Relaxed structures from a DFT study of interstitial B at the (114)[1-10] symmetric tilt grain boundary in C11b MoSi2

They can include metastable forms and reference structures, such as a clean host or a free molecule. Learned potentials proposed many of the starting structures, and made any amorphous part.

A periodic cell (48 Mo and 96 Si atoms), relaxed in r2SCAN with the first 24 atoms held:
144
Lattice="6.792 -5.9819 0 6.792 5.9819 0 0 0 24.0344" pbc="T T T"
Si 7.597 -3.349 0.242
Si 5.333 2.633 0.242
Si 9.861 2.633 0.242
Mo 2.32 -0.952 0.492
Mo 6.848 -0.952 0.492
Mo 11.376 -0.952 0.492
Si 2.655 1.518 0.981
Si 7.183 1.518 0.981
Si 11.711 1.518 0.981
Si 4.716 -1.73 1.651
Si 9.244 -1.73 1.651
Si 6.98 4.252 1.651
Si 2.054 0.121 22.04
Si 6.582 0.121 22.04
Si 11.11 0.121 22.04
Si 6.552 -2.538 22.349
Si 4.288 3.444 22.349
Si 8.816 3.444 22.349
Mo 6.556 -5.119 22.925
Mo 4.292 0.863 22.925
Mo 8.82 0.863 22.925
Si 4.53 -1.563 23.307
Si 9.058 -1.563 23.307
Si 6.794 4.419 23.307
Mo 7.044 -5.203 2.062
Mo 4.78 0.779 2.062
Mo 9.308 0.779 2.062
Si 6.97 -2.636 2.558
Si 4.706 3.345 2.558
Si 9.234 3.345 2.558
Si 2.487 -0.051 3.009
Si 7.015 -0.051 3.009
Si 11.543 -0.051 3.009
Mo 4.739 -3.478 3.512
Mo 9.267 -3.478 3.512
Mo 7.003 2.504 3.512
Si 4.745 -0.904 4.052
Si 9.273 -0.904 4.052
Si 7.009 5.078 4.052
Si 7.003 -4.335 4.49
Si 4.739 1.647 4.49
Si 9.267 1.647 4.49
Mo 2.485 -1.774 4.993
Mo 7.013 -1.774 4.993
Mo 11.541 -1.774 4.993
Si 2.481 0.783 5.506
Si 7.009 0.783 5.506
Si 11.537 0.783 5.506
Si 4.747 -2.627 5.975
Si 9.274 -2.627 5.975
Si 7.01 3.355 5.975
Mo 0.221 -0.06 6.47
Mo 4.749 -0.06 6.47
Mo 9.277 -0.06 6.47
Si 7.012 -3.472 7.004
Si 4.748 2.51 7.004
Si 9.276 2.51 7.004
Si 2.484 -0.903 7.472
Si 7.012 -0.903 7.473
Si 11.54 -0.903 7.472
Mo 2.482 1.639 7.964
Mo 7.01 1.638 7.964
Mo 11.538 1.639 7.964
Si 4.747 -1.751 8.472
Si 9.274 -1.751 8.472
Si 7.011 4.231 8.471
Si 7.017 -5.202 8.911
Si 4.753 0.78 8.911
Si 9.281 0.78 8.911
Mo 7.001 -2.636 9.412
Mo 4.737 3.346 9.411
Mo 9.265 3.346 9.411
Si 2.488 -0.123 10.025
Si 7.016 -0.123 10.026
Si 11.544 -0.122 10.025
Si 4.777 -3.448 10.334
Si 9.306 -3.448 10.333
Si 7.042 2.533 10.333
Mo 4.78 -0.87 10.904
Mo 9.309 -0.87 10.904
Mo 7.044 5.112 10.904
Si 6.795 -4.425 11.289
Si 4.53 1.558 11.29
Si 9.059 1.558 11.29
Si 3.727 -2.632 12.256
Si 8.255 -2.631 12.254
Si 5.99 3.351 12.254
Mo 2.209 0.952 12.51
Mo 6.737 0.952 12.51
Mo 11.266 0.952 12.509
Si 1.869 -1.521 13.002
Si 6.398 -1.521 13.002
Si 10.925 -1.522 13.003
Si 6.602 -4.253 13.668
Si 4.337 1.728 13.669
Si 8.865 1.728 13.669
Mo 4.275 -0.781 14.08
Mo 8.802 -0.781 14.08
Mo 6.539 5.201 14.079
Si 4.35 -3.347 14.574
Si 8.877 -3.347 14.574
Si 6.613 2.635 14.574
Si 2.041 0.05 15.026
Si 11.097 0.05 15.026
Si 6.569 0.05 15.026
Mo 6.582 -2.506 15.529
Mo 4.318 3.477 15.529
Mo 8.846 3.476 15.529
Si 6.578 -5.08 16.069
Si 4.314 0.902 16.069
Si 8.842 0.902 16.069
Si 4.32 -1.649 16.508
Si 8.847 -1.649 16.507
Si 6.583 4.332 16.507
Mo 2.047 1.772 17.01
Mo 6.575 1.771 17.01
Mo 11.103 1.772 17.009
Si 2.051 -0.786 17.523
Si 6.579 -0.786 17.523
Si 11.107 -0.786 17.523
Si 6.579 -3.358 17.992
Si 4.315 2.624 17.992
Si 8.843 2.624 17.992
Mo 4.313 0.057 18.488
Mo 8.841 0.057 18.488
Mo 13.369 0.057 18.488
Si 4.314 -2.514 19.021
Si 8.842 -2.514 19.021
Si 6.578 3.468 19.021
Si 2.051 0.899 19.489
Si 6.579 0.899 19.489
Si 11.107 0.899 19.489
Mo 2.054 -1.642 19.981
Mo 6.582 -1.642 19.981
Mo 11.11 -1.642 19.981
Si 6.582 -4.235 20.49
Si 4.318 1.747 20.49
Si 8.846 1.747 20.49
Si 4.313 -0.784 20.928
Si 8.841 -0.784 20.928
Si 6.577 5.198 20.928
Mo 4.328 -3.35 21.428
Mo 8.856 -3.35 21.428
Mo 6.592 2.632 21.428

A slab (1 B, 48 Mo and 96 Si atoms, net moment 1.4 μB), relaxed in r2SCAN with the first 24 atoms held:
145
Lattice="6.792 -5.9819 0 6.792 5.9819 0 0 0 35.92" pbc="T T F"
Si 2.052 0.13 16.226
Si 6.58 0.13 16.226
Si 11.108 0.13 16.226
Si 6.548 -2.53 16.537
Si 4.284 3.452 16.537
Si 8.812 3.452 16.537
Mo 6.553 -5.111 17.121
Mo 4.289 0.871 17.121
Mo 8.817 0.871 17.121
Si 4.532 -1.551 17.494
Si 9.06 -1.551 17.494
Si 6.796 4.431 17.494
Si 7.612 -3.339 18.455
Si 5.348 2.643 18.455
Si 9.876 2.643 18.455
Mo 2.321 -0.945 18.718
Mo 6.849 -0.945 18.718
Mo 11.377 -0.945 18.718
Si 2.659 1.523 19.21
Si 7.187 1.523 19.21
Si 11.715 1.523 19.21
Si 4.719 -1.729 19.872
Si 9.247 -1.729 19.872
Si 6.983 4.253 19.872
Si 3.634 -2.687 5.958
Si 9.014 -2.681 6.459
Si 6.293 3.347 6.497
Mo 2.121 0.933 6.864
Mo 6.603 0.98 6.855
Mo 11.13 1.048 6.939
Si 6.698 -1.452 7.129
Si 11.096 -1.454 7.147
Si 2.032 -1.591 7.331
B 5.316 -2.85 7.351
Si 8.852 1.808 7.595
Si 6.701 -4.338 7.661
Si 4.343 1.73 7.677
Mo 8.852 -0.814 8.241
Mo 4.327 -0.836 8.279
Mo 6.611 5.17 8.269
Si 8.851 -3.378 8.781
Si 6.626 2.597 8.799
Si 4.137 -3.425 8.889
Si 2.087 0.057 9.245
Si 6.585 0.063 9.205
Si 11.122 0.052 9.233
Mo 6.576 -2.511 9.689
Mo 4.324 3.485 9.694
Mo 8.829 3.481 9.767
Si 6.58 -5.05 10.211
Si 4.33 0.923 10.197
Si 8.838 0.918 10.214
Si 4.322 -1.633 10.702
Si 8.837 -1.646 10.67
Si 6.564 4.348 10.691
Mo 2.057 1.777 11.216
Mo 6.579 1.768 11.221
Mo 11.109 1.772 11.241
Si 2.049 -0.782 11.719
Si 6.585 -0.789 11.697
Si 11.104 -0.785 11.704
Si 6.583 -3.353 12.169
Si 4.319 2.626 12.169
Si 8.84 2.621 12.2
Mo 4.319 0.064 12.677
Mo 8.844 0.06 12.675
Mo 13.37 0.065 12.682
Si 4.316 -2.509 13.217
Si 8.844 -2.508 13.206
Si 6.577 3.474 13.211
Si 2.053 0.906 13.677
Si 6.579 0.904 13.677
Si 11.106 0.9 13.69
Mo 2.054 -1.635 14.182
Mo 6.583 -1.635 14.174
Mo 11.109 -1.635 14.176
Si 6.582 -4.226 14.676
Si 4.317 1.756 14.676
Si 8.844 1.752 14.681
Si 4.313 -0.772 15.113
Si 8.838 -0.775 15.113
Si 6.574 5.209 15.114
Mo 4.326 -3.342 15.629
Mo 8.855 -3.34 15.623
Mo 6.59 2.64 15.626
Mo 7.045 -5.198 20.284
Mo 4.781 0.784 20.284
Mo 9.309 0.784 20.284
Si 6.971 -2.632 20.782
Si 4.707 3.35 20.782
Si 9.235 3.35 20.782
Si 2.488 -0.047 21.236
Si 7.016 -0.047 21.236
Si 11.544 -0.047 21.236
Mo 4.738 -3.473 21.734
Mo 9.266 -3.473 21.734
Mo 7.002 2.509 21.734
Si 4.746 -0.902 22.273
Si 9.273 -0.902 22.273
Si 7.01 5.08 22.273
Si 7.003 -4.332 22.712
Si 4.739 1.65 22.712
Si 9.267 1.65 22.712
Mo 2.486 -1.769 23.214
Mo 7.014 -1.769 23.214
Mo 11.542 -1.769 23.214
Si 2.48 0.79 23.738
Si 7.008 0.79 23.738
Si 11.536 0.79 23.738
Si 4.748 -2.625 24.2
Si 9.276 -2.625 24.2
Si 7.012 3.357 24.2
Mo 0.217 -0.057 24.69
Mo 4.745 -0.057 24.69
Mo 9.273 -0.057 24.69
Si 7.013 -3.47 25.228
Si 4.749 2.512 25.228
Si 9.277 2.512 25.229
Si 2.482 -0.901 25.708
Si 7.01 -0.901 25.708
Si 11.538 -0.901 25.708
Mo 2.482 1.649 26.192
Mo 7.01 1.649 26.192
Mo 11.538 1.649 26.192
Si 4.745 -1.771 26.679
Si 9.273 -1.771 26.679
Si 7.009 4.211 26.679
Si 7.031 -5.211 27.121
Si 4.767 0.771 27.121
Si 9.295 0.771 27.121
Mo 7.006 -2.631 27.639
Mo 4.742 3.351 27.639
Mo 9.27 3.351 27.639
Si 2.47 -0.079 28.255
Si 6.998 -0.079 28.255
Si 11.526 -0.079 28.255
Si 4.682 -3.392 28.65
Si 9.21 -3.392 28.65
Si 6.946 2.59 28.65
Mo 4.743 -0.885 29.031
Mo 9.27 -0.885 29.031
Mo 7.007 5.096 29.031
Si 6.708 -4.49 29.423
Si 4.444 1.492 29.422
Si 8.972 1.492 29.422

A slab (1 B, 48 Mo and 96 Si atoms, net moment 0.9 μB), relaxed in r2SCAN with the first 24 atoms held:
145
Lattice="6.792 -5.9819 0 6.792 5.9819 0 0 0 35.92" pbc="T T F"
Si 2.052 0.13 16.226
Si 6.58 0.13 16.226
Si 11.108 0.13 16.226
Si 6.548 -2.53 16.537
Si 4.284 3.452 16.537
Si 8.812 3.452 16.537
Mo 6.553 -5.111 17.121
Mo 4.289 0.871 17.121
Mo 8.817 0.871 17.121
Si 4.532 -1.551 17.494
Si 9.06 -1.551 17.494
Si 6.796 4.431 17.494
Si 7.612 -3.339 18.455
Si 5.348 2.643 18.455
Si 9.876 2.643 18.455
Mo 2.321 -0.945 18.718
Mo 6.849 -0.945 18.718
Mo 11.377 -0.945 18.718
Si 2.659 1.523 19.21
Si 7.187 1.523 19.21
Si 11.715 1.523 19.21
Si 4.719 -1.729 19.872
Si 9.247 -1.729 19.872
Si 6.983 4.253 19.872
B 6.566 -5.403 6.338
Si 8.72 -2.659 6.441
Si 4.139 -2.672 6.455
Si 6.238 3.251 6.491
Mo 1.887 0.913 6.861
Mo 6.587 0.908 6.871
Mo 11.272 0.921 6.856
Si 6.554 -1.566 7.226
Si 2.038 -1.643 7.297
Si 11.042 -1.6 7.258
Si 4.3 1.732 7.607
Si 8.839 1.755 7.598
Si 6.581 -3.981 7.712
Mo 6.589 5.133 8.22
Mo 4.302 -0.802 8.261
Mo 8.858 -0.804 8.256
Si 4.316 -3.385 8.803
Si 8.857 -3.381 8.791
Si 6.618 2.579 8.787
Si 2.036 0.055 9.224
Si 6.581 0.053 9.23
Si 11.132 0.056 9.221
Mo 6.582 -2.488 9.748
Mo 4.315 3.478 9.709
Mo 8.849 3.476 9.725
Si 6.584 -5.06 10.219
Si 4.31 0.931 10.195
Si 8.859 0.929 10.196
Si 4.314 -1.632 10.688
Si 8.857 -1.635 10.685
Si 6.582 4.331 10.697
Mo 2.053 1.773 11.222
Mo 6.581 1.774 11.216
Mo 11.111 1.773 11.224
Si 2.055 -0.784 11.706
Si 6.584 -0.775 11.713
Si 11.11 -0.785 11.703
Si 6.583 -3.359 12.19
Si 4.318 2.623 12.177
Si 8.846 2.621 12.184
Mo 4.315 0.065 12.678
Mo 8.848 0.064 12.678
Mo 13.373 0.061 12.676
Si 4.316 -2.505 13.211
Si 8.845 -2.506 13.209
Si 6.58 3.473 13.21
Si 2.052 0.906 13.679
Si 6.58 0.906 13.679
Si 11.109 0.905 13.68
Mo 2.054 -1.634 14.179
Mo 6.583 -1.635 14.179
Mo 11.113 -1.635 14.178
Si 6.582 -4.228 14.68
Si 4.318 1.756 14.677
Si 8.847 1.755 14.678
Si 4.312 -0.772 15.112
Si 8.841 -0.773 15.112
Si 6.576 5.208 15.114
Mo 4.327 -3.341 15.627
Mo 8.855 -3.341 15.626
Mo 6.591 2.64 15.625
Mo 7.045 -5.198 20.284
Mo 4.782 0.784 20.284
Mo 9.309 0.784 20.284
Si 6.971 -2.632 20.782
Si 4.707 3.35 20.782
Si 9.236 3.35 20.782
Si 2.488 -0.047 21.236
Si 7.016 -0.046 21.236
Si 11.544 -0.047 21.236
Mo 4.738 -3.473 21.734
Mo 9.266 -3.473 21.734
Mo 7.002 2.509 21.734
Si 4.746 -0.902 22.273
Si 9.274 -0.902 22.273
Si 7.01 5.08 22.273
Si 7.003 -4.332 22.713
Si 4.739 1.65 22.713
Si 9.267 1.65 22.713
Mo 2.486 -1.769 23.214
Mo 7.014 -1.769 23.214
Mo 11.542 -1.769 23.214
Si 2.48 0.79 23.738
Si 7.008 0.79 23.738
Si 11.536 0.79 23.738
Si 4.748 -2.625 24.2
Si 9.276 -2.625 24.2
Si 7.012 3.357 24.2
Mo 0.218 -0.057 24.69
Mo 4.746 -0.057 24.69
Mo 9.274 -0.057 24.69
Si 7.013 -3.47 25.229
Si 4.749 2.512 25.229
Si 9.277 2.512 25.229
Si 2.482 -0.901 25.708
Si 7.01 -0.901 25.708
Si 11.538 -0.901 25.708
Mo 2.482 1.65 26.192
Mo 7.01 1.65 26.192
Mo 11.538 1.65 26.193
Si 4.746 -1.771 26.679
Si 9.273 -1.771 26.679
Si 7.009 4.211 26.679
Si 7.032 -5.21 27.121
Si 4.768 0.771 27.121
Si 9.296 0.772 27.121
Mo 7.006 -2.631 27.64
Mo 4.743 3.351 27.639
Mo 9.271 3.351 27.639
Si 2.471 -0.079 28.255
Si 6.999 -0.079 28.255
Si 11.527 -0.079 28.255
Si 4.682 -3.392 28.651
Si 9.21 -3.392 28.651
Si 6.947 2.59 28.65
Mo 4.743 -0.885 29.031
Mo 9.271 -0.885 29.031
Mo 7.007 5.097 29.031
Si 6.707 -4.49 29.423
Si 4.443 1.492 29.423
Si 8.973 1.493 29.422

A slab (1 B, 48 Mo and 96 Si atoms, net moment 0.9 μB), relaxed in r2SCAN with the first 24 atoms held:
145
Lattice="6.792 -5.9819 0 6.792 5.9819 0 0 0 35.92" pbc="T T F"
Si 2.052 0.13 16.226
Si 6.58 0.13 16.226
Si 11.108 0.13 16.226
Si 6.548 -2.53 16.537
Si 4.284 3.452 16.537
Si 8.812 3.452 16.537
Mo 6.553 -5.111 17.121
Mo 4.289 0.871 17.121
Mo 8.817 0.871 17.121
Si 4.532 -1.551 17.494
Si 9.06 -1.551 17.494
Si 6.796 4.431 17.494
Si 7.612 -3.339 18.455
Si 5.348 2.643 18.455
Si 9.876 2.643 18.455
Mo 2.321 -0.945 18.718
Mo 6.849 -0.945 18.718
Mo 11.377 -0.945 18.718
Si 2.659 1.523 19.21
Si 7.187 1.523 19.21
Si 11.715 1.523 19.21
Si 4.719 -1.729 19.872
Si 9.247 -1.729 19.872
Si 6.983 4.253 19.872
Si 8.953 -2.487 6.215
B 7.869 -0.841 6.154
Si 3.997 -2.675 6.499
Si 6.587 3.236 6.473
Mo 6.64 0.817 6.879
Mo 11.131 0.935 6.877
Mo 2.041 0.987 6.871
Si 2 -1.508 7.18
Si 6.448 -1.706 7.292
Si 11.096 -1.602 7.26
Si 6.585 -4.229 7.659
Si 4.303 1.738 7.673
Si 8.864 1.759 7.682
Mo 6.561 5.158 8.243
Mo 4.318 -0.804 8.26
Mo 8.831 -0.796 8.31
Si 8.843 -3.322 8.696
Si 4.348 -3.399 8.807
Si 6.586 2.59 8.806
Si 6.581 0.041 9.248
Si 11.089 0.046 9.228
Si 2.04 0.086 9.201
Mo 6.581 -2.512 9.734
Mo 4.322 3.47 9.715
Mo 8.843 3.485 9.703
Si 6.585 -5.056 10.206
Si 4.307 0.929 10.208
Si 8.845 0.926 10.222
Si 8.848 -1.664 10.712
Si 4.318 -1.636 10.679
Si 6.58 4.338 10.678
Mo 2.049 1.776 11.217
Mo 6.576 1.767 11.229
Mo 11.112 1.772 11.229
Si 2.053 -0.783 11.695
Si 6.578 -0.788 11.713
Si 11.11 -0.785 11.704
Si 6.581 -3.364 12.189
Si 4.314 2.619 12.182
Si 8.845 2.626 12.174
Mo 4.314 0.062 12.679
Mo 8.845 0.062 12.685
Mo 13.371 0.06 12.677
Si 4.314 -2.508 13.209
Si 8.842 -2.509 13.21
Si 6.578 3.474 13.208
Si 2.05 0.908 13.669
Si 6.579 0.905 13.681
Si 11.106 0.904 13.681
Mo 2.053 -1.633 14.177
Mo 6.582 -1.635 14.183
Mo 11.11 -1.635 14.181
Si 6.581 -4.229 14.678
Si 4.317 1.754 14.678
Si 8.845 1.757 14.676
Si 4.31 -0.773 15.113
Si 8.84 -0.774 15.116
Si 6.576 5.208 15.113
Mo 4.327 -3.342 15.628
Mo 8.854 -3.342 15.628
Mo 6.591 2.641 15.628
Mo 7.045 -5.198 20.284
Mo 4.781 0.784 20.284
Mo 9.309 0.784 20.284
Si 6.971 -2.632 20.782
Si 4.707 3.35 20.782
Si 9.235 3.35 20.782
Si 2.488 -0.047 21.236
Si 7.016 -0.047 21.236
Si 11.544 -0.047 21.236
Mo 4.738 -3.473 21.735
Mo 9.266 -3.473 21.735
Mo 7.002 2.509 21.735
Si 4.745 -0.902 22.273
Si 9.273 -0.902 22.273
Si 7.009 5.08 22.273
Si 7.003 -4.332 22.713
Si 4.739 1.65 22.713
Si 9.267 1.65 22.713
Mo 2.485 -1.769 23.214
Mo 7.013 -1.769 23.214
Mo 11.541 -1.769 23.214
Si 2.479 0.79 23.738
Si 7.007 0.79 23.738
Si 11.536 0.79 23.738
Si 4.748 -2.625 24.2
Si 9.275 -2.625 24.2
Si 7.011 3.357 24.2
Mo 0.217 -0.057 24.69
Mo 4.745 -0.057 24.69
Mo 9.273 -0.057 24.69
Si 7.013 -3.47 25.229
Si 4.749 2.512 25.229
Si 9.277 2.512 25.229
Si 2.482 -0.901 25.708
Si 7.01 -0.901 25.708
Si 11.538 -0.901 25.708
Mo 2.482 1.649 26.193
Mo 7.01 1.649 26.193
Mo 11.538 1.649 26.193
Si 4.745 -1.771 26.679
Si 9.273 -1.771 26.679
Si 7.009 4.211 26.679
Si 7.031 -5.211 27.121
Si 4.767 0.771 27.121
Si 9.295 0.771 27.121
Mo 7.006 -2.631 27.64
Mo 4.742 3.351 27.64
Mo 9.27 3.351 27.64
Si 2.47 -0.079 28.255
Si 6.998 -0.079 28.255
Si 11.526 -0.079 28.255
Si 4.682 -3.392 28.65
Si 9.21 -3.392 28.651
Si 6.946 2.59 28.651
Mo 4.742 -0.885 29.031
Mo 9.27 -0.885 29.031
Mo 7.006 5.097 29.031
Si 6.708 -4.49 29.423
Si 4.444 1.492 29.423
Si 8.972 1.492 29.423

A slab (48 Mo and 96 Si atoms, net moment 1.7 μB), relaxed in r2SCAN with the first 24 atoms held:
144
Lattice="6.792 -5.9819 0 6.792 5.9819 0 0 0 35.92" pbc="T T F"
Si 2.052 0.13 16.226
Si 6.58 0.13 16.226
Si 11.108 0.13 16.226
Si 6.548 -2.53 16.537
Si 4.284 3.452 16.537
Si 8.812 3.452 16.537
Mo 6.553 -5.111 17.121
Mo 4.289 0.871 17.121
Mo 8.817 0.871 17.121
Si 4.532 -1.551 17.494
Si 9.06 -1.551 17.494
Si 6.796 4.431 17.494
Si 7.612 -3.339 18.455
Si 5.348 2.643 18.455
Si 9.876 2.643 18.455
Mo 2.321 -0.945 18.718
Mo 6.849 -0.945 18.718
Mo 11.377 -0.945 18.718
Si 2.659 1.523 19.21
Si 7.187 1.523 19.21
Si 11.715 1.523 19.21
Si 4.719 -1.729 19.872
Si 9.247 -1.729 19.872
Si 6.983 4.253 19.872
Si 4.02 -2.664 6.495
Si 8.548 -2.664 6.494
Si 6.283 3.318 6.495
Mo 2.045 0.941 6.884
Mo 6.573 0.941 6.883
Mo 11.102 0.942 6.882
Si 1.989 -1.565 7.262
Si 6.517 -1.564 7.261
Si 11.044 -1.563 7.262
Si 6.566 -4.231 7.661
Si 4.301 1.751 7.66
Si 8.829 1.751 7.66
Mo 4.311 -0.802 8.267
Mo 8.839 -0.801 8.267
Mo 6.576 5.181 8.266
Si 4.335 -3.385 8.798
Si 8.863 -3.385 8.798
Si 6.599 2.598 8.798
Si 2.05 0.056 9.236
Si 6.578 0.056 9.236
Si 11.106 0.057 9.235
Mo 6.579 -2.504 9.715
Mo 4.315 3.478 9.715
Mo 8.843 3.478 9.715
Si 6.58 -5.055 10.21
Si 4.317 0.927 10.209
Si 8.844 0.927 10.209
Si 4.318 -1.641 10.687
Si 8.846 -1.641 10.688
Si 6.582 4.341 10.687
Mo 2.051 1.774 11.225
Mo 6.579 1.774 11.224
Mo 11.107 1.774 11.224
Si 2.053 -0.785 11.707
Si 6.58 -0.785 11.707
Si 11.109 -0.785 11.707
Si 6.58 -3.359 12.182
Si 4.316 2.623 12.182
Si 8.844 2.623 12.182
Mo 4.315 0.063 12.679
Mo 8.843 0.063 12.679
Mo 13.371 0.063 12.679
Si 4.314 -2.508 13.21
Si 8.842 -2.508 13.211
Si 6.578 3.474 13.21
Si 2.051 0.905 13.679
Si 6.579 0.905 13.679
Si 11.107 0.905 13.679
Mo 2.054 -1.635 14.179
Mo 6.582 -1.634 14.179
Mo 11.11 -1.634 14.179
Si 6.581 -4.227 14.678
Si 4.317 1.755 14.678
Si 8.845 1.755 14.678
Si 4.311 -0.773 15.113
Si 8.839 -0.773 15.113
Si 6.575 5.208 15.113
Mo 4.327 -3.342 15.626
Mo 8.854 -3.341 15.626
Mo 6.59 2.64 15.626
Mo 7.045 -5.198 20.284
Mo 4.781 0.784 20.284
Mo 9.309 0.784 20.284
Si 6.971 -2.632 20.782
Si 4.707 3.35 20.782
Si 9.235 3.35 20.782
Si 2.488 -0.047 21.236
Si 7.016 -0.047 21.236
Si 11.544 -0.047 21.236
Mo 4.738 -3.473 21.734
Mo 9.266 -3.473 21.734
Mo 7.002 2.509 21.734
Si 4.745 -0.902 22.273
Si 9.273 -0.902 22.273
Si 7.009 5.08 22.273
Si 7.003 -4.332 22.712
Si 4.739 1.65 22.712
Si 9.267 1.65 22.712
Mo 2.486 -1.769 23.214
Mo 7.013 -1.769 23.214
Mo 11.541 -1.769 23.214
Si 2.479 0.79 23.738
Si 7.008 0.79 23.738
Si 11.536 0.79 23.738
Si 4.748 -2.625 24.2
Si 9.275 -2.625 24.2
Si 7.011 3.357 24.2
Mo 0.217 -0.057 24.69
Mo 4.745 -0.057 24.69
Mo 9.273 -0.057 24.69
Si 7.013 -3.47 25.229
Si 4.749 2.512 25.229
Si 9.277 2.512 25.229
Si 2.482 -0.901 25.708
Si 7.01 -0.901 25.708
Si 11.538 -0.901 25.708
Mo 2.482 1.649 26.192
Mo 7.01 1.649 26.192
Mo 11.538 1.649 26.192
Si 4.745 -1.771 26.679
Si 9.273 -1.771 26.679
Si 7.009 4.21 26.679
Si 7.031 -5.211 27.121
Si 4.767 0.771 27.121
Si 9.295 0.771 27.121
Mo 7.006 -2.631 27.639
Mo 4.742 3.351 27.639
Mo 9.27 3.351 27.639
Si 2.47 -0.079 28.255
Si 6.998 -0.079 28.255
Si 11.526 -0.079 28.255
Si 4.682 -3.392 28.65
Si 9.21 -3.392 28.65
Si 6.946 2.59 28.65
Mo 4.742 -0.885 29.031
Mo 9.27 -0.885 29.031
Mo 7.006 5.097 29.031
Si 6.707 -4.49 29.422
Si 4.443 1.492 29.422
Si 8.971 1.492 29.422

A slab (1 B, 48 Mo and 96 Si atoms, net moment 1.5 μB), relaxed in r2SCAN with the first 24 atoms held:
145
Lattice="6.792 -5.9819 0 6.792 5.9819 0 0 0 35.92" pbc="T T F"
Si 2.052 0.13 16.226
Si 6.58 0.13 16.226
Si 11.108 0.13 16.226
Si 6.548 -2.53 16.537
Si 4.284 3.452 16.537
Si 8.812 3.452 16.537
Mo 6.553 -5.111 17.121
Mo 4.289 0.871 17.121
Mo 8.817 0.871 17.121
Si 4.532 -1.551 17.494
Si 9.06 -1.551 17.494
Si 6.796 4.431 17.494
Si 7.612 -3.339 18.455
Si 5.348 2.643 18.455
Si 9.876 2.643 18.455
Mo 2.321 -0.945 18.718
Mo 6.849 -0.945 18.718
Mo 11.377 -0.945 18.718
Si 2.659 1.523 19.21
Si 7.187 1.523 19.21
Si 11.715 1.523 19.21
Si 4.719 -1.729 19.872
Si 9.247 -1.729 19.872
Si 6.983 4.253 19.872
Si 4.021 -2.664 6.495
Si 8.549 -2.664 6.495
Si 6.285 3.318 6.495
Mo 2.046 0.941 6.883
Mo 6.574 0.941 6.883
Mo 11.102 0.941 6.883
Si 1.989 -1.564 7.262
Si 6.517 -1.564 7.262
Si 11.045 -1.564 7.262
Si 6.567 -4.23 7.659
Si 4.303 1.752 7.66
Si 8.831 1.751 7.659
Mo 4.311 -0.801 8.266
Mo 8.839 -0.801 8.267
Mo 6.575 5.181 8.267
Si 4.335 -3.384 8.798
Si 8.863 -3.384 8.798
Si 6.599 2.598 8.798
Si 2.05 0.057 9.235
Si 6.578 0.057 9.235
Si 11.106 0.057 9.235
Mo 6.578 -2.504 9.715
Mo 4.314 3.478 9.715
Mo 8.842 3.478 9.715
Si 6.58 -5.054 10.209
Si 4.316 0.927 10.209
Si 8.844 0.928 10.209
Si 4.318 -1.641 10.687
Si 8.846 -1.641 10.687
Si 6.582 4.341 10.687
Mo 2.05 1.774 11.224
Mo 6.578 1.774 11.224
Mo 11.106 1.774 11.224
Si 2.052 -0.785 11.707
Si 6.58 -0.785 11.707
Si 11.108 -0.785 11.707
Si 6.58 -3.359 12.182
Si 4.316 2.623 12.182
Si 8.844 2.623 12.182
Mo 4.315 0.063 12.678
Mo 8.843 0.063 12.678
Mo 13.371 0.063 12.678
Si 4.314 -2.508 13.21
Si 8.842 -2.508 13.21
Si 6.578 3.474 13.21
Si 2.051 0.905 13.679
Si 6.579 0.905 13.679
Si 11.107 0.905 13.679
Mo 2.054 -1.634 14.178
Mo 6.582 -1.634 14.178
Mo 11.11 -1.634 14.178
Si 6.581 -4.227 14.678
Si 4.317 1.755 14.678
Si 8.845 1.755 14.678
Si 4.311 -0.773 15.113
Si 8.839 -0.773 15.113
Si 6.575 5.208 15.113
Mo 4.327 -3.341 15.626
Mo 8.854 -3.342 15.626
Mo 6.59 2.64 15.626
Mo 7.046 -5.197 20.285
Mo 4.781 0.783 20.284
Mo 9.31 0.784 20.283
Si 6.972 -2.633 20.783
Si 4.707 3.35 20.78
Si 9.236 3.35 20.78
Si 2.488 -0.047 21.236
Si 7.016 -0.048 21.235
Si 11.545 -0.046 21.236
Mo 4.74 -3.471 21.737
Mo 9.266 -3.473 21.734
Mo 7.002 2.508 21.731
Si 4.747 -0.904 22.275
Si 9.272 -0.902 22.271
Si 7.009 5.084 22.276
Si 7.003 -4.332 22.717
Si 4.739 1.648 22.711
Si 9.268 1.651 22.71
Mo 2.485 -1.771 23.213
Mo 7.013 -1.771 23.224
Mo 11.542 -1.768 23.209
Si 2.479 0.79 23.738
Si 7.007 0.785 23.732
Si 11.536 0.795 23.742
Si 4.753 -2.621 24.212
Si 9.272 -2.635 24.196
Si 7.008 3.351 24.192
Mo 0.219 -0.058 24.694
Mo 4.743 -0.058 24.692
Mo 9.274 -0.057 24.678
Si 7.012 -3.485 25.237
Si 4.738 2.511 25.221
Si 9.285 2.509 25.224
Si 2.488 -0.908 25.692
Si 7 -0.902 25.726
Si 11.539 -0.899 25.689
Mo 2.475 1.64 26.199
Mo 7.01 1.647 26.177
Mo 11.54 1.657 26.212
Si 9.282 -1.74 26.632
Si 4.758 -1.763 26.716
Si 7.011 4.205 26.668
Si 4.822 0.778 27.132
Si 9.247 0.774 27.124
Si 7.019 -5.183 27.193
Mo 9.263 3.317 27.636
Mo 4.699 3.361 27.611
Mo 7.081 -2.649 27.678
B 9.287 -3.109 28.212
Si 2.364 -0.209 28.151
Si 11.519 -0.09 28.196
Si 6.986 -0.018 28.348
Si 6.978 2.511 28.644
Si 4.74 -3.306 28.732
Mo 9.3 -0.935 29.017
Mo 4.658 -0.805 29.029
Mo 6.919 5.026 29.004
Si 3.718 1.586 29.242
Si 9.253 1.465 29.461
Si 6.658 -4.547 29.571
Si 8.409 -3.063 30.083
